Relaxed point defects in CdGa4As4S (R3m)

Each is one defect in a periodic cell, named by the atoms that it adds and removes. Nearby atoms may have rearranged, and its site needn't be the most stable one. Unless it was free, the lattice is the bulk crystal's, which may come from another functional.

One interstitial Cd atom (As28Cd8Ga28S7, charge +1, atomic moments summing to 0.6 μB), relaxed in r2SCAN:
71
Lattice="-8.0399 -6.9628 0 2.01 -10.4441 0 0 -2.3209 16.5876" pbc="T T T"
Cd -6.029 -5.812 1.43
As -6.073 -10.424 2.507
As -2.024 -10.441 2.515
As 0.019 -6.934 2.517
As -2.02 -3.5 2.507
As -4.023 -13.82 2.571
As 1.893 -10.485 2.583
As -3.924 -7.028 2.588
Ga -0.005 -4.635 3.343
Ga -6.063 -15.056 3.393
Ga -0.125 -11.686 3.396
Ga -4.047 -11.471 3.388
Ga -6.033 -8.161 3.39
Ga -1.866 -8.178 3.398
Ga -3.973 -4.634 3.391
As -6.039 -15.085 5.828
As -4.028 -11.59 5.826
As -0.024 -11.61 5.828
As -6.04 -8.122 5.829
As -2.003 -8.124 5.829
As -4.025 -4.637 5.829
As -0.006 -4.634 5.788
Ga -4.014 -16.25 6.614
Ga -6.034 -12.762 6.602
Ga -2.017 -12.768 6.633
Ga -4.013 -9.281 6.626
Ga 0.002 -9.291 6.625
Ga -1.992 -5.8 6.602
Ga -0.004 -2.328 6.608
As -4.022 -16.245 9.065
As -6.034 -12.768 9.053
As -2.019 -12.765 9.082
As -4.027 -9.277 9.074
As -0.007 -9.283 9.071
As -2.005 -5.796 9.053
As -0.002 -2.318 9.061
Ga -6.029 -17.407 9.85
Ga -4.018 -13.931 9.862
Ga -6.025 -10.457 9.851
Ga -2.008 -10.446 9.864
Ga -4 -6.956 9.851
Ga 0.008 -6.967 9.857
Ga -1.999 -3.486 9.858
As -6.037 -17.4 12.302
As -4.022 -13.931 12.325
As -6.028 -10.465 12.304
As -2.007 -10.45 12.327
As -4.001 -6.957 12.303
As 0.002 -6.967 12.32
As -2.011 -3.485 12.322
Ga -6.016 -8.133 12.998
Ga -6.019 -15.093 13.101
Ga -2 -15.095 13.095
Ga -4.007 -11.617 13.094
Ga 0.016 -11.614 13.094
Ga -1.995 -8.135 13.095
Ga 0.008 -4.652 13.091
S -6.035 -8.113 15.31
S -6.058 -15.062 15.415
S -1.979 -15.064 15.411
S -4.026 -11.638 15.41
S -0.03 -11.579 15.41
S -1.982 -8.111 15.411
S -0.012 -4.668 15.405
Cd -4.019 -16.116 16.445
Cd 1.902 -12.822 16.447
Cd -3.919 -9.345 16.448
Cd -2.009 -12.76 16.51
Cd -6.042 -12.749 16.507
Cd 0.009 -9.282 16.517
Cd -2.018 -5.809 16.509

One interstitial Ga atom (As28Cd7Ga29S7, charge +3), relaxed in r2SCAN:
71
Lattice="-8.0399 -6.9628 0 2.01 -10.4441 0 0 -2.3209 16.5876" pbc="T T T"
Ga -6.024 -5.785 1.516
As -1.996 -10.428 2.44
As -5.997 -17.363 2.531
As -4.012 -13.952 2.523
As -6.064 -10.453 2.48
As -4.04 -6.947 2.548
As 0.011 -6.914 2.484
As -1.982 -3.501 2.478
Ga -6.095 -15.022 3.442
Ga -0.117 -11.697 3.36
Ga -4.014 -11.425 3.362
Ga -6.017 -8.213 3.439
Ga -1.852 -8.183 3.356
Ga -3.925 -4.603 3.447
Ga 0.008 -4.64 3.386
As -4.015 -11.617 5.788
As 0.036 -11.575 5.784
As -2.022 -8.101 5.787
As 0.001 -4.631 5.815
As -6.025 -15.068 5.856
As -6.031 -8.116 5.851
As -4.008 -4.625 5.858
Ga -4.001 -16.241 6.638
Ga -6.028 -12.747 6.633
Ga -1.973 -12.742 6.603
Ga -4.005 -9.29 6.606
Ga 0.006 -9.269 6.615
Ga -1.985 -5.795 6.633
Ga 0.015 -2.328 6.634
As -4.005 -16.238 9.08
As -6.015 -12.751 9.078
As -1.988 -12.752 9.054
As -4.007 -9.283 9.059
As 0.007 -9.275 9.067
As -2.002 -5.802 9.079
As 0.01 -2.306 9.076
Ga -6.007 -17.4 9.86
Ga -3.99 -13.917 9.851
Ga -6.01 -10.433 9.862
Ga -1.99 -10.445 9.856
Ga -4.001 -6.97 9.862
Ga 0.022 -6.961 9.857
Ga -1.985 -3.484 9.853
As -6.015 -17.394 12.337
As -4.006 -13.913 12.316
As -6.014 -10.444 12.338
As -1.992 -10.439 12.317
As -3.995 -6.962 12.34
As 0.015 -6.953 12.32
As -1.998 -3.477 12.314
Ga -6.005 -15.074 13.083
Ga -1.989 -15.079 13.072
Ga -3.984 -11.604 13.081
Ga 0.024 -11.61 13.074
Ga -6.002 -8.127 13.052
Ga -1.97 -8.134 13.088
Ga 0.014 -4.643 13.081
S -1.947 -15.066 15.395
S -6.043 -15.049 15.406
S -4.015 -11.635 15.406
S -0.01 -11.564 15.398
S -1.96 -8.113 15.411
S 0.003 -4.669 15.405
S -6.01 -8.109 15.517
Cd -3.998 -16.073 16.39
Cd -1.987 -12.757 16.433
Cd 1.894 -12.832 16.39
Cd -3.87 -9.36 16.416
Cd -6.026 -12.747 16.478
Cd 0.034 -9.274 16.484
Cd -1.997 -5.817 16.477

One interstitial Ga atom (As28Cd7Ga29S7, charge +1), relaxed in r2SCAN:
71
Lattice="-8.0399 -6.9628 0 2.01 -10.4441 0 0 -2.3209 16.5876" pbc="T T T"
Ga -6.041 -5.813 1.493
As -4.017 -13.833 2.529
As -2.028 -10.456 2.528
As -6.059 -10.439 2.512
As -3.931 -7.013 2.545
As -0.005 -6.938 2.513
As -2.001 -3.481 2.506
As 1.902 -10.475 2.557
Ga -0.003 -4.636 3.341
Ga -6.068 -15.048 3.358
Ga -0.1 -11.656 3.402
Ga -4.04 -11.516 3.395
Ga -6.031 -8.163 3.36
Ga -1.902 -8.175 3.396
Ga -3.958 -4.63 3.357
As -6.034 -15.082 5.804
As -4.026 -11.595 5.831
As -0.02 -11.608 5.833
As -6.036 -8.118 5.806
As -2.002 -8.125 5.83
As -4.024 -4.636 5.804
As -0.004 -4.635 5.789
Ga -4.012 -16.248 6.6
Ga -6.033 -12.764 6.604
Ga -2.012 -12.772 6.633
Ga -4.014 -9.282 6.621
Ga 0.009 -9.287 6.621
Ga -1.995 -5.799 6.6
Ga 0.004 -2.327 6.602
As -4.023 -16.246 9.057
As -6.034 -12.77 9.058
As -2.018 -12.769 9.083
As -4.026 -9.278 9.072
As -0.002 -9.283 9.07
As -2.01 -5.797 9.055
As 0.002 -2.321 9.058
Ga -6.026 -17.413 9.855
Ga -4.018 -13.936 9.866
Ga -6.023 -10.457 9.857
Ga -2.006 -10.447 9.865
Ga -4.006 -6.959 9.857
Ga 0.006 -6.968 9.86
Ga -1.997 -3.487 9.861
As -6.036 -17.4 12.311
As -4.023 -13.932 12.329
As -6.026 -10.458 12.313
As -2.01 -10.445 12.33
As -4.01 -6.955 12.313
As -0.003 -6.964 12.321
As -2.007 -3.481 12.326
Ga -6.021 -8.13 13.036
Ga -6.025 -15.091 13.103
Ga -1.997 -15.091 13.099
Ga -4.007 -11.618 13.099
Ga 0.012 -11.61 13.101
Ga -2 -8.128 13.1
Ga 0.012 -4.65 13.097
S -6.063 -15.069 15.415
S -1.979 -15.067 15.412
S -4.024 -11.635 15.415
S -0.034 -11.581 15.416
S -6.043 -8.117 15.353
S -1.995 -8.103 15.413
S 0 -4.662 15.409
Cd -4.02 -16.132 16.439
Cd -3.938 -9.336 16.448
Cd -6.035 -12.759 16.512
Cd -2.012 -12.767 16.524
Cd 1.906 -12.816 16.458
Cd -0.006 -9.28 16.515
Cd -2.009 -5.8 16.509

One interstitial Ga atom (As28Cd7Ga29S7, charge +2, atomic moments summing to 0.7 μB), relaxed in r2SCAN:
71
Lattice="-8.0399 -6.9628 0 2.01 -10.4441 0 0 -2.3209 16.5876" pbc="T T T"
Ga -6.042 -5.804 1.539
As -6.079 -17.407 2.549
As -4.024 -13.892 2.526
As -6.067 -10.454 2.494
As -2.02 -10.451 2.488
As -3.991 -6.984 2.546
As -0.01 -6.931 2.501
As -1.997 -3.493 2.493
Ga -6.092 -15.037 3.41
Ga -0.108 -11.68 3.386
Ga -4.036 -11.484 3.383
Ga -6.028 -8.2 3.405
Ga -1.891 -8.187 3.382
Ga -3.947 -4.618 3.406
Ga -0.003 -4.642 3.368
As -6.037 -15.078 5.837
As -4.028 -11.608 5.815
As -0.002 -11.597 5.814
As -6.042 -8.122 5.831
As -2.018 -8.118 5.814
As -4.024 -4.637 5.833
As -0.009 -4.637 5.805
Ga -4.014 -16.25 6.618
Ga -6.037 -12.757 6.62
Ga -2.002 -12.764 6.62
Ga -4.016 -9.288 6.613
Ga 0 -9.284 6.62
Ga -1.996 -5.802 6.616
Ga 0 -2.331 6.618
As -4.024 -16.246 9.066
As -6.034 -12.761 9.067
As -2.012 -12.764 9.068
As -4.023 -9.283 9.064
As -0.004 -9.282 9.069
As -2.014 -5.803 9.065
As -0.001 -2.32 9.065
Ga -6.025 -17.413 9.855
Ga -4.014 -13.929 9.854
Ga -6.022 -10.446 9.86
Ga -2.005 -10.448 9.859
Ga -4.012 -6.966 9.856
Ga 0.007 -6.967 9.858
Ga -1.999 -3.489 9.855
As -6.033 -17.398 12.321
As -4.019 -13.925 12.318
As -6.027 -10.452 12.326
As -2.007 -10.446 12.322
As -4.014 -6.962 12.323
As -0.004 -6.963 12.321
As -2.01 -3.482 12.319
Ga -6.02 -15.083 13.091
Ga -2 -15.09 13.086
Ga -4.003 -11.615 13.09
Ga 0.013 -11.612 13.089
Ga -6.022 -8.13 13.054
Ga -1.998 -8.134 13.094
Ga 0.006 -4.65 13.089
S -6.061 -15.063 15.41
S -1.973 -15.069 15.406
S -4.027 -11.637 15.411
S -0.028 -11.577 15.41
S -6.035 -8.115 15.424
S -1.988 -8.111 15.413
S -0.006 -4.664 15.408
Cd -4.019 -16.114 16.411
Cd 1.901 -12.82 16.426
Cd -3.923 -9.345 16.427
Cd -6.04 -12.756 16.492
Cd -2.008 -12.764 16.482
Cd 0.004 -9.279 16.499
Cd -2.011 -5.81 16.492

S in place of one Ga atom (As28Cd7Ga27S8, charge +3), relaxed in r2SCAN:
70
Lattice="-8.0399 -6.9628 0 2.01 -10.4441 0 0 -2.3209 16.5876" pbc="T T T"
As -6.014 -17.381 2.53
As -4.051 -13.93 2.523
As -2.055 -10.511 2.471
As -6.088 -10.385 2.465
As -0.039 -6.966 2.527
As -3.946 -6.948 2.474
As -2.027 -3.455 2.465
S -6.012 -15.094 3.341
Ga -0.058 -11.613 3.402
Ga -4.095 -11.537 3.396
Ga -2.029 -8.239 3.401
Ga -5.909 -8.108 3.397
Ga -3.957 -4.692 3.398
Ga 0 -4.59 3.389
As -6.029 -15.076 5.843
As -4.024 -11.581 5.82
As -0.01 -11.611 5.824
As -6.029 -8.129 5.821
As -2.033 -8.111 5.825
As -4 -4.618 5.823
As -0.034 -4.614 5.816
Ga -3.938 -16.279 6.61
Ga -2.017 -12.759 6.645
Ga -6.042 -12.675 6.604
Ga -0.059 -9.314 6.61
Ga 0.003 -2.308 6.643
Ga -4.015 -9.279 6.653
Ga -2 -5.802 6.651
As -4.041 -16.236 9.065
As -6.038 -12.789 9.057
As -2.01 -12.762 9.083
As -4.025 -9.282 9.084
As 0.019 -9.267 9.067
As -2.015 -5.798 9.089
As -0.005 -2.323 9.082
Ga -6.023 -17.419 9.881
Ga -4.009 -13.926 9.868
Ga -6.024 -10.454 9.859
Ga -1.998 -10.444 9.859
Ga -4.015 -6.967 9.867
Ga 0.001 -6.96 9.885
Ga -2.006 -3.488 9.889
As -6.027 -17.404 12.342
As -4.024 -13.925 12.324
As -6.027 -10.456 12.32
As -1.997 -10.435 12.322
As -4.02 -6.966 12.33
As 0.005 -6.954 12.343
As -2.024 -3.484 12.349
Ga -6.018 -15.087 13.1
Ga -2.017 -15.103 13.103
Ga -3.999 -11.609 13.084
Ga 0.01 -11.61 13.097
Ga -6.015 -8.139 13.084
Ga -1.989 -8.126 13.101
Ga 0.008 -4.633 13.102
S -6.031 -15.063 15.426
S -2.043 -15.111 15.43
S -4.013 -11.601 15.399
S -0.018 -11.616 15.425
S -6.002 -8.149 15.411
S -1.972 -8.123 15.429
S -0.007 -4.606 15.428
Cd -6.025 -19.679 16.434
Cd -4.063 -16.286 16.424
Cd -2.03 -12.785 16.449
Cd -6.026 -12.734 16.44
Cd 0.04 -9.307 16.445
Cd -2.012 -5.796 16.438
Cd -3.98 -9.296 16.45

S in place of one Ga atom (As28Cd7Ga27S8, charge +1), relaxed in r2SCAN:
70
Lattice="-8.0399 -6.9628 0 2.01 -10.4441 0 0 -2.3209 16.5876" pbc="T T T"
As -6.057 -17.501 2.475
As -3.937 -13.889 2.479
As -6.049 -10.428 2.504
As -2.039 -10.449 2.504
As -4.029 -6.944 2.525
As -0.092 -6.939 2.494
As -1.984 -3.431 2.501
S -5.993 -15.098 3.313
Ga -4.042 -11.566 3.349
Ga -3.968 -4.642 3.346
Ga 0.001 -4.613 3.34
Ga -0.048 -11.582 3.38
Ga -2.053 -8.162 3.354
Ga -6.009 -8.119 3.354
As -4.03 -11.598 5.799
As -0.015 -11.606 5.817
As -6.039 -8.126 5.801
As -2.023 -8.124 5.803
As -4.011 -4.63 5.8
As -0.014 -4.634 5.793
As -6.03 -15.094 5.903
Ga -3.972 -16.269 6.608
Ga -2.018 -12.769 6.619
Ga -6.034 -12.736 6.609
Ga -4.02 -9.288 6.614
Ga -0.028 -9.306 6.621
Ga -2 -5.808 6.61
Ga 0.003 -2.322 6.61
As -4.02 -16.244 9.068
As -6.033 -12.766 9.068
As -2.015 -12.764 9.074
As -4.026 -9.282 9.068
As -0.003 -9.28 9.077
As -2.012 -5.801 9.068
As -0.003 -2.319 9.066
Ga -6.021 -17.412 9.868
Ga -4.012 -13.93 9.874
Ga -6.023 -10.447 9.87
Ga -2.01 -10.448 9.874
Ga -4.008 -6.968 9.872
Ga 0.006 -6.965 9.874
Ga -2.002 -3.487 9.87
As -6.028 -17.409 12.335
As -4.022 -13.926 12.337
As -6.022 -10.448 12.333
As -2.006 -10.441 12.336
As -4.018 -6.963 12.335
As 0.002 -6.962 12.335
As -2.01 -3.484 12.335
Ga -6.02 -15.094 13.115
Ga -2 -15.093 13.113
Ga -4.002 -11.612 13.116
Ga 0.01 -11.611 13.111
Ga -6.016 -8.135 13.109
Ga -1.997 -8.125 13.118
Ga 0.015 -4.647 13.109
S -6.03 -15.073 15.428
S -2.007 -15.084 15.423
S -4.018 -11.597 15.426
S -0.014 -11.601 15.425
S -6.012 -8.132 15.423
S -2.008 -8.112 15.428
S 0.002 -4.632 15.417
Cd -6.029 -19.705 16.453
Cd -4.025 -16.256 16.46
Cd -2.019 -12.769 16.498
Cd -6.03 -12.748 16.496
Cd -4.001 -9.288 16.52
Cd 0.007 -9.281 16.482
Cd -2.003 -5.793 16.496

S in place of one Ga atom (As28Cd7Ga27S8, charge +2, atomic moments summing to 0.5 μB), relaxed in r2SCAN:
70
Lattice="-8.0399 -6.9628 0 2.01 -10.4441 0 0 -2.3209 16.5876" pbc="T T T"
As -6.032 -17.44 2.497
As -4.004 -13.911 2.494
As -2.052 -10.485 2.49
As -6.072 -10.405 2.484
As -3.986 -6.946 2.503
As -0.076 -6.944 2.494
As -2.01 -3.442 2.487
S -5.996 -15.098 3.319
Ga -4.077 -11.552 3.377
Ga -0.052 -11.593 3.39
Ga -2.036 -8.204 3.378
Ga -5.957 -8.113 3.378
Ga -3.971 -4.664 3.369
Ga -0.002 -4.603 3.363
As -4.024 -11.588 5.813
As -0.012 -11.609 5.819
As -6.032 -8.129 5.814
As -2.026 -8.12 5.815
As -4.005 -4.626 5.809
As -0.02 -4.626 5.803
As -6.023 -15.088 5.898
Ga -3.95 -16.277 6.616
Ga -2.015 -12.766 6.632
Ga -6.032 -12.708 6.608
Ga -4.016 -9.283 6.64
Ga -0.041 -9.312 6.618
Ga -1.998 -5.805 6.629
Ga 0.002 -2.317 6.626
As -4.029 -16.241 9.071
As -6.034 -12.774 9.064
As -2.013 -12.764 9.079
As -4.024 -9.281 9.081
As 0.008 -9.272 9.073
As -2.011 -5.799 9.077
As -0.003 -2.32 9.075
Ga -6.023 -17.416 9.875
Ga -4.01 -13.928 9.873
Ga -6.023 -10.45 9.866
Ga -2.003 -10.446 9.867
Ga -4.009 -6.965 9.871
Ga 0.006 -6.962 9.879
Ga -2.003 -3.487 9.88
As -6.028 -17.405 12.338
As -4.022 -13.924 12.332
As -6.025 -10.45 12.328
As -2.003 -10.437 12.329
As -4.018 -6.964 12.333
As 0.004 -6.958 12.338
As -2.016 -3.484 12.342
Ga -6.018 -15.09 13.105
Ga -2.009 -15.098 13.108
Ga -4.001 -11.609 13.101
Ga 0.01 -11.61 13.102
Ga -6.016 -8.136 13.095
Ga -1.994 -8.125 13.109
Ga 0.012 -4.641 13.103
S -6.031 -15.066 15.424
S -2.026 -15.098 15.428
S -4.015 -11.597 15.413
S -0.018 -11.611 15.421
S -6.007 -8.143 15.416
S -1.993 -8.115 15.427
S -0.005 -4.621 15.421
Cd -6.028 -19.694 16.439
Cd -4.048 -16.274 16.435
Cd -2.026 -12.778 16.474
Cd -6.028 -12.74 16.466
Cd -3.99 -9.292 16.487
Cd 0.021 -9.294 16.452
Cd -2.009 -5.795 16.47

As in place of one S atom (As29Cd7Ga28S6, charge -1), relaxed in r2SCAN:
70
Lattice="-8.0399 -6.9628 0 2.01 -10.4441 0 0 -2.3209 16.5876" pbc="T T T"
As -6.038 -17.395 2.522
As -4.011 -13.934 2.532
As -6.036 -10.422 2.527
As -2.027 -10.448 2.52
As -4.029 -6.958 2.539
As -0.029 -6.972 2.531
As -2.011 -3.481 2.523
Ga -6.027 -15.08 3.322
Ga -4.027 -11.617 3.324
Ga 0.004 -11.605 3.314
Ga -6.03 -8.127 3.336
Ga -2.011 -8.136 3.334
Ga 0.015 -4.651 3.317
Ga -4.012 -4.642 3.337
As -6.037 -15.083 5.794
As -4.027 -11.599 5.796
As -0.002 -11.594 5.783
As -6.044 -8.113 5.801
As -2.025 -8.124 5.799
As -4.019 -4.634 5.801
As -0.008 -4.643 5.788
Ga -4.013 -16.245 6.602
Ga -6.026 -12.767 6.598
Ga -2.001 -12.76 6.595
Ga -4.024 -9.285 6.605
Ga 0.002 -9.283 6.601
Ga -2.005 -5.807 6.602
Ga 0.001 -2.328 6.596
As -4.029 -16.244 9.063
As -6.029 -12.768 9.061
As -2.009 -12.76 9.056
As -4.03 -9.286 9.068
As -0.003 -9.279 9.065
As -2.016 -5.804 9.062
As 0.002 -2.325 9.057
Ga -6.028 -17.424 9.876
Ga -4 -13.927 9.875
Ga -6.024 -10.458 9.882
Ga -2.003 -10.446 9.873
Ga -4.018 -6.967 9.872
Ga 0.005 -6.963 9.877
Ga -2 -3.487 9.865
As -6.034 -17.404 12.325
As -4.026 -13.93 12.324
As -6.026 -10.45 12.342
As -2.007 -10.439 12.332
As -4.022 -6.961 12.332
As 0.006 -6.965 12.325
As -2.01 -3.485 12.323
Ga -2.004 -15.087 13.121
Ga -3.999 -11.621 13.122
Ga 0.013 -11.613 13.12
Ga -6.029 -8.13 13.121
Ga -1.996 -8.12 13.122
Ga 0.008 -4.653 13.125
Ga -6.019 -15.096 13.179
S -1.96 -15.124 15.42
S -3.995 -11.57 15.421
S -0.06 -11.636 15.419
S -6.015 -8.158 15.419
S -2.049 -8.114 15.421
S 0 -4.575 15.423
As -6.034 -15.085 15.522
Cd -4.015 -16.253 16.511
Cd -6.024 -12.753 16.504
Cd -2.048 -12.821 16.509
Cd 1.986 -12.704 16.509
Cd -4.019 -9.283 16.536
Cd -0.014 -9.291 16.508
Cd -1.95 -5.809 16.514

As in place of one Ga atom (As29Cd7Ga27S7, charge +1, atomic moments summing to 0.6 μB), relaxed in r2SCAN:
70
Lattice="-8.0399 -6.9628 0 2.01 -10.4441 0 0 -2.3209 16.5876" pbc="T T T"
As -6.047 -17.476 2.49
As -3.948 -13.894 2.487
As -6.043 -10.431 2.509
As -2.028 -10.445 2.505
As -4.029 -6.954 2.516
As -0.096 -6.922 2.485
As -2.005 -3.455 2.506
As -6.02 -15.084 3.324
Ga -4.029 -11.571 3.345
Ga -2.045 -8.156 3.346
Ga -3.969 -4.661 3.346
Ga 0.002 -4.606 3.342
Ga -0.039 -11.605 3.36
Ga -5.999 -8.126 3.353
As -4.024 -11.599 5.799
As -0.009 -11.608 5.805
As -6.037 -8.126 5.802
As -2.02 -8.121 5.799
As -4.012 -4.636 5.799
As -0.013 -4.635 5.795
As -6.029 -15.093 5.882
Ga -3.972 -16.27 6.616
Ga -2.011 -12.77 6.613
Ga -6.03 -12.732 6.611
Ga -4.016 -9.287 6.613
Ga -0.027 -9.309 6.618
Ga -2 -5.809 6.614
Ga 0.004 -2.322 6.612
As -4.022 -16.245 9.073
As -6.031 -12.764 9.068
As -2.012 -12.765 9.07
As -4.023 -9.282 9.068
As -0.002 -9.279 9.076
As -2.012 -5.8 9.071
As -0.002 -2.319 9.069
Ga -6.023 -17.413 9.873
Ga -4.01 -13.928 9.872
Ga -6.021 -10.446 9.872
Ga -2.007 -10.449 9.874
Ga -4.009 -6.967 9.874
Ga 0.008 -6.964 9.873
Ga -2.001 -3.486 9.874
As -6.03 -17.407 12.339
As -4.022 -13.925 12.335
As -6.023 -10.448 12.336
As -2.007 -10.439 12.336
As -4.019 -6.962 12.336
As 0.002 -6.962 12.335
As -2.01 -3.483 12.338
Ga -6.02 -15.092 13.115
Ga -2.001 -15.092 13.114
Ga -4.002 -11.612 13.115
Ga 0.009 -11.61 13.112
Ga -6.018 -8.134 13.109
Ga -1.998 -8.123 13.116
Ga 0.015 -4.647 13.111
S -6.031 -15.071 15.429
S -2.01 -15.083 15.425
S -4.021 -11.599 15.425
S -0.011 -11.602 15.426
S -6.019 -8.129 15.423
S -2.014 -8.11 15.426
S -0.003 -4.632 15.422
Cd -4.027 -16.252 16.464
Cd -2.02 -12.768 16.5
Cd -6.032 -12.746 16.501
Cd 2.009 -12.746 16.466
Cd -4.006 -9.287 16.509
Cd 0 -9.278 16.469
Cd -2.008 -5.794 16.501

Cd in place of one S atom (As28Cd8Ga28S6, charge +2), relaxed in r2SCAN:
70
Lattice="-8.0399 -6.9628 0 2.01 -10.4441 0 0 -2.3209 16.5876" pbc="T T T"
Cd -3.703 -14.125 0.092
Cd -6.024 -10.075 0.117
Cd -0.323 -7.164 0.107
As -6.045 -17.441 2.525
As -2.01 -10.456 2.516
As -4.036 -6.985 2.514
As -2.036 -3.497 2.521
As -4.04 -13.944 2.599
As -6.037 -10.469 2.615
As -0.012 -6.98 2.608
Ga -6.035 -15.151 3.344
Ga -3.983 -11.615 3.344
Ga -0.007 -11.632 3.332
Ga -2.037 -8.161 3.349
Ga -4.003 -4.686 3.345
Ga -0.036 -4.648 3.346
Ga -6.031 -8.125 3.356
As -6.042 -15.114 5.795
As -4.022 -11.623 5.794
As -0.006 -11.624 5.785
As -6.041 -8.141 5.805
As -2.023 -8.142 5.798
As -4.026 -4.661 5.798
As -0.012 -4.67 5.791
Ga -4.017 -16.27 6.59
Ga -6.024 -12.795 6.576
Ga -2 -12.789 6.586
Ga -4.019 -9.309 6.59
Ga -0.003 -9.315 6.589
Ga -2.008 -5.83 6.595
Ga -0.004 -2.355 6.58
As -4.015 -16.27 9.05
As -6.03 -12.784 9.041
As -2.001 -12.784 9.047
As 0.003 -2.357 9.043
As -4.02 -9.313 9.051
As -0.004 -9.303 9.053
As -2.033 -5.815 9.057
Ga -6.02 -17.444 9.798
Ga -4.007 -13.95 9.813
Ga -6.017 -10.475 9.842
Ga -2 -10.474 9.843
Ga -4.015 -7.005 9.845
Ga 0.002 -6.981 9.806
Ga -1.999 -3.506 9.849
As -6.03 -17.47 12.29
As -3.974 -13.925 12.3
As -6.028 -10.455 12.312
As -2.014 -10.477 12.312
As -4.006 -6.992 12.316
As -0.039 -6.958 12.301
As -2.01 -3.506 12.322
Ga -6.017 -15.112 12.762
Ga -1.981 -15.136 13.098
Ga -4.024 -11.617 13.094
Ga -0.009 -11.636 13.092
Ga -2.004 -8.179 13.097
Ga -5.997 -8.146 13.095
Ga 0.024 -4.646 13.096
S -2.004 -15.089 15.411
S -4.01 -11.64 15.409
S 0.016 -11.613 15.404
S -6.061 -8.15 15.407
S -2.01 -8.132 15.413
S 0.006 -4.667 15.409
Cd -6.033 -15.085 15.492
Cd -1.998 -12.792 16.53
Cd -4.032 -9.304 16.51
Cd -1.987 -5.815 16.535
Cd -0.024 -2.335 16.54

Cd in place of one S atom (As28Cd8Ga28S6, charge -2), loosely relaxed in r2SCAN:
70
Lattice="-8.0399 -6.9628 0 2.01 -10.4441 0 0 -2.3209 16.5876" pbc="T T T"
Cd -3.819 -13.743 0.037
Cd -0.318 -6.023 0.267
As -5.994 -17.429 2.469
As -5.98 -10.492 2.519
As -1.977 -10.467 2.494
As -3.991 -7.029 2.495
As -1.952 -3.539 2.499
As -3.899 -13.971 2.623
As -0.013 -7.032 2.632
Ga -5.96 -15.119 3.288
Ga -3.969 -11.646 3.338
Ga 0.049 -11.644 3.268
Ga -5.994 -8.182 3.302
Ga -3.929 -4.718 3.347
Ga -1.996 -8.19 3.383
Ga 0.081 -4.699 3.372
As 0.029 -11.625 5.744
As -6.016 -15.118 5.767
As -3.993 -11.617 5.806
As -2.027 -8.161 5.836
As -6.018 -8.147 5.774
As -3.973 -4.68 5.804
As 0.011 -4.679 5.812
Ga -3.99 -16.272 6.577
Ga -5.998 -12.802 6.59
Ga -1.961 -12.791 6.577
Ga -4.019 -9.316 6.646
Ga 0.015 -9.32 6.59
Ga -1.983 -5.84 6.629
Ga 0.025 -2.365 6.564
As -4.036 -16.263 9.021
As -1.991 -12.779 9.035
As 0.01 -2.375 9.002
As -6.032 -12.802 9.052
As -4.036 -9.303 9.097
As -0.006 -9.307 9.055
As -2.03 -5.814 9.067
Ga -6.02 -17.484 9.794
Ga -3.993 -13.948 9.845
Ga -6.027 -10.492 9.878
Ga -2.005 -10.473 9.89
Ga -4.039 -6.965 9.863
Ga -0.018 -6.979 9.874
Ga -1.991 -3.491 9.867
As -6.017 -17.418 12.195
As -4.05 -13.962 12.276
As -0.004 -13.899 12.33
As -6.03 -10.464 12.332
As -0.039 -6.958 12.303
As -4.044 -6.942 12.31
As -2.043 -10.469 12.357
Ga -6.058 -15.113 13.14
Ga -2.013 -15.062 13.108
Ga -4.04 -11.686 13.146
Ga 0.047 -11.558 13.098
Ga -6.041 -8.136 13.099
Ga -2.04 -8.131 13.101
Ga -0.007 -4.647 13.123
S -1.854 -14.904 15.414
S -4.205 -11.931 15.447
S 0.09 -11.208 15.404
S -5.981 -8.105 15.398
S -2.385 -8.147 15.377
S 0.054 -4.545 15.411
Cd -6.146 -15.991 15.476
Cd 1.981 -12.634 16.436
Cd -1.952 -5.782 16.449
Cd -6.331 -13.373 16.514
Cd -1.914 -12.535 16.471
Cd -4.23 -9.603 16.47

Cd in place of one S atom (As28Cd8Ga28S6, charge +1, atomic moments summing to 0.5 μB), relaxed in r2SCAN:
70
Lattice="-8.0399 -6.9628 0 2.01 -10.4441 0 0 -2.3209 16.5876" pbc="T T T"
Cd -3.749 -14.095 0.093
Cd -6.044 -10.177 0.133
Cd -0.25 -7.111 0.123
As -6.043 -17.436 2.515
As -2.013 -10.455 2.505
As -4.038 -6.984 2.504
As -2.033 -3.497 2.507
As -4.033 -13.948 2.612
As -6.037 -10.446 2.648
As -0.032 -6.986 2.64
Ga -6.039 -15.145 3.345
Ga -3.987 -11.614 3.345
Ga -0.004 -11.631 3.32
Ga -4.001 -4.684 3.342
Ga -0.031 -4.648 3.346
Ga -2.047 -8.164 3.359
Ga -6.029 -8.111 3.371
As -6.04 -15.113 5.797
As -4.018 -11.62 5.798
As 0 -11.619 5.771
As -6.043 -8.128 5.816
As -2.032 -8.142 5.807
As -4.019 -4.656 5.794
As -0.017 -4.67 5.791
Ga -4.009 -16.259 6.599
Ga -6.025 -12.791 6.577
Ga -1.99 -12.782 6.581
Ga -4.024 -9.306 6.601
Ga -0.005 -9.312 6.588
Ga -2.013 -5.827 6.602
Ga -0.003 -2.357 6.58
As -4.015 -16.265 9.049
As -6.03 -12.786 9.036
As -1.992 -12.78 9.034
As -0.003 -9.303 9.046
As 0.004 -2.36 9.033
As -4.022 -9.314 9.057
As -2.029 -5.821 9.057
Ga -6.019 -17.451 9.797
Ga -3.994 -13.94 9.805
Ga -6.02 -10.479 9.847
Ga -1.996 -10.474 9.847
Ga 0.002 -6.983 9.821
Ga -1.996 -3.507 9.848
Ga -4.016 -7 9.851
As -6.024 -17.459 12.25
As -3.989 -13.932 12.257
As -6.031 -10.465 12.315
As -2.007 -10.48 12.318
As -4.005 -6.988 12.321
As -0.009 -6.984 12.283
As -2.003 -3.507 12.321
Ga -5.991 -15.13 12.942
Ga -1.999 -15.115 13.079
Ga -4.018 -11.638 13.079
Ga 0.022 -11.629 13.08
Ga -1.986 -8.168 13.086
Ga -6.016 -8.144 13.073
Ga 0.02 -4.68 13.082
S -2.018 -15.084 15.403
S -4.044 -11.659 15.404
S 0.018 -11.588 15.404
S -2.01 -8.151 15.412
S -6.067 -8.132 15.396
S 0.01 -4.675 15.404
Cd -6.052 -15.085 15.523
Cd -2.004 -12.772 16.507
Cd -4.047 -9.318 16.488
Cd -1.995 -5.825 16.508
Cd -0.022 -2.34 16.518
